Relaxed structures: Fm-3m Al(110) on Fm-3m Li2S(111)

5 cells of Al(110) on 4 of Li2S(111), with [001] along [10-1]; the film is strained by +0.6% and −1.4% in the plane and +0.5% along its normal. The learned potential PET-MAD placed the film on the substrate, for up to three pairs of terminations. DFT then relaxed up to 6 Å on each side of the interface, with the rest of the substrate held and the rest of the film rigid, and the same atoms of each slab alone.

The interface (Al45Li48S24), relaxed in r2SCAN+rVV10:
117
Lattice="4.0021 0 0 0 13.8636 0 0 0 44.8" pbc="T T F"
Li 0.004 0.002 6.793
Li 2.005 3.468 6.793
Li 0.004 6.934 6.793
Li 2.005 10.399 6.793
S 2.005 1.157 7.453
S 0.004 4.623 7.453
S 2.005 8.089 7.453
S 0.004 11.555 7.453
Li 0.004 2.313 8.298
Li 2.005 5.779 8.298
Li 0.004 9.245 8.298
Li 2.005 12.711 8.298
Li 2.002 1.155 9.91
Li 0.001 4.621 9.91
Li 2.002 8.086 9.91
Li 0.001 11.553 9.91
S 0.001 2.311 10.737
S 2.002 5.777 10.737
S 0.001 9.242 10.737
S 2.002 12.708 10.737
Li 0 0 11.537
Li 2.001 3.466 11.537
Li 0 6.932 11.537
Li 2.001 10.398 11.537
Li 0 2.311 13.171
Li 2.001 5.777 13.171
Li 0 9.242 13.171
Li 2.001 12.708 13.171
S 0 0 13.988
S 2.001 3.466 13.988
S 0 6.932 13.988
S 2.001 10.398 13.988
Li 2.001 1.155 14.805
Li 0 4.621 14.805
Li 2.001 8.087 14.805
Li 0 11.553 14.805
Li 0 0 16.439
Li 2.001 3.466 16.439
Li 0 6.932 16.439
Li 2.001 10.398 16.439
S 2.001 1.155 17.256
S 0 4.621 17.256
S 2.001 8.087 17.256
S 0 11.553 17.256
Li 0 2.311 18.073
Li 2.001 5.777 18.073
Li 0 9.242 18.073
Li 2.001 12.708 18.073
Li 2.001 1.155 19.707
Li 0 4.621 19.707
Li 2.001 8.087 19.707
Li 0 11.553 19.707
S 4.001 2.323 20.491
S 2 5.782 20.49
S 2 12.696 20.499
S 4.001 9.278 20.579
Li 4 0.018 21.284
Li 1.999 3.47 21.314
Li 4 6.943 21.332
Li 1.999 10.423 21.349
Li 3.998 2.372 22.943
Li 1.996 5.764 22.937
Li 1.996 12.754 22.933
Li 3.997 9.309 23.105
S 3.997 0.062 23.652
S 3.998 6.947 23.707
S 1.995 3.48 23.785
S 1.993 10.512 24.049
Li 1.998 1.165 24.383
Li 1.998 7.997 24.452
Li 3.994 4.66 24.695
Li 3.99 11.872 24.775
Al 1.979 10.799 26.638
Al 1.975 2.662 26.856
Al 1.974 13.702 26.912
Al 1.975 5.438 27.011
Al 1.973 8.12 27.145
Al 3.976 12.264 28.049
Al 3.975 1.23 28.214
Al 3.976 3.996 28.187
Al 3.975 9.579 28.206
Al 3.975 6.768 28.371
Al 1.973 10.966 29.637
Al 1.973 2.608 29.69
Al 1.974 13.694 29.68
Al 1.973 5.367 29.766
Al 1.974 8.202 29.814
Al 3.974 1.223 31.106
Al 3.974 3.991 31.138
Al 3.974 9.586 31.147
Al 3.974 12.34 31.102
Al 3.974 6.786 31.171
Al 1.973 2.629 32.613
Al 1.973 5.402 32.613
Al 1.973 8.174 32.613
Al 1.973 10.947 32.613
Al 1.973 13.72 32.613
Al 3.973 1.24 34.058
Al 3.973 4.012 34.058
Al 3.973 6.785 34.058
Al 3.973 9.558 34.058
Al 3.973 12.33 34.058
Al 1.973 2.624 35.431
Al 1.973 5.396 35.431
Al 1.973 8.169 35.431
Al 1.973 10.942 35.431
Al 1.973 13.714 35.431
Al 3.975 1.231 36.908
Al 3.975 4.003 36.908
Al 3.975 6.776 36.908
Al 3.975 9.549 36.908
Al 3.975 12.322 36.908
Al 1.975 2.615 38.234
Al 1.975 5.388 38.234
Al 1.975 8.16 38.234
Al 1.975 10.933 38.234
Al 1.975 13.706 38.234

The strained slab of Fm-3m Al(110) alone (Al45), relaxed in r2SCAN+rVV10:
45
Lattice="4.0021 0 0 0 13.8636 0 0 0 25.6" pbc="T T F"
Al 1.971 2.693 7.118
Al 1.971 5.466 7.118
Al 1.971 8.239 7.118
Al 1.971 11.011 7.118
Al 1.971 13.784 7.118
Al 3.972 1.307 8.43
Al 3.972 4.08 8.43
Al 3.972 6.853 8.43
Al 3.972 9.625 8.43
Al 3.972 12.398 8.43
Al 1.971 2.694 9.914
Al 1.971 5.467 9.914
Al 1.971 8.24 9.914
Al 1.971 11.013 9.914
Al 1.971 13.785 9.914
Al 3.972 1.309 11.323
Al 3.972 4.082 11.323
Al 3.972 6.854 11.323
Al 3.972 9.627 11.323
Al 3.972 12.4 11.323
Al 1.971 2.697 12.79
Al 1.971 5.469 12.79
Al 1.971 8.242 12.79
Al 1.971 11.015 12.79
Al 1.971 13.787 12.79
Al 3.971 1.307 14.235
Al 3.971 4.08 14.235
Al 3.971 6.853 14.235
Al 3.971 9.625 14.235
Al 3.971 12.398 14.235
Al 1.971 2.691 15.608
Al 1.971 5.464 15.608
Al 1.971 8.237 15.608
Al 1.971 11.009 15.608
Al 1.971 13.782 15.608
Al 3.973 1.298 17.085
Al 3.973 4.071 17.085
Al 3.973 6.844 17.085
Al 3.973 9.617 17.085
Al 3.973 12.389 17.085
Al 1.973 2.683 18.411
Al 1.973 5.455 18.411
Al 1.973 8.228 18.411
Al 1.973 11.001 18.411
Al 1.973 13.773 18.411
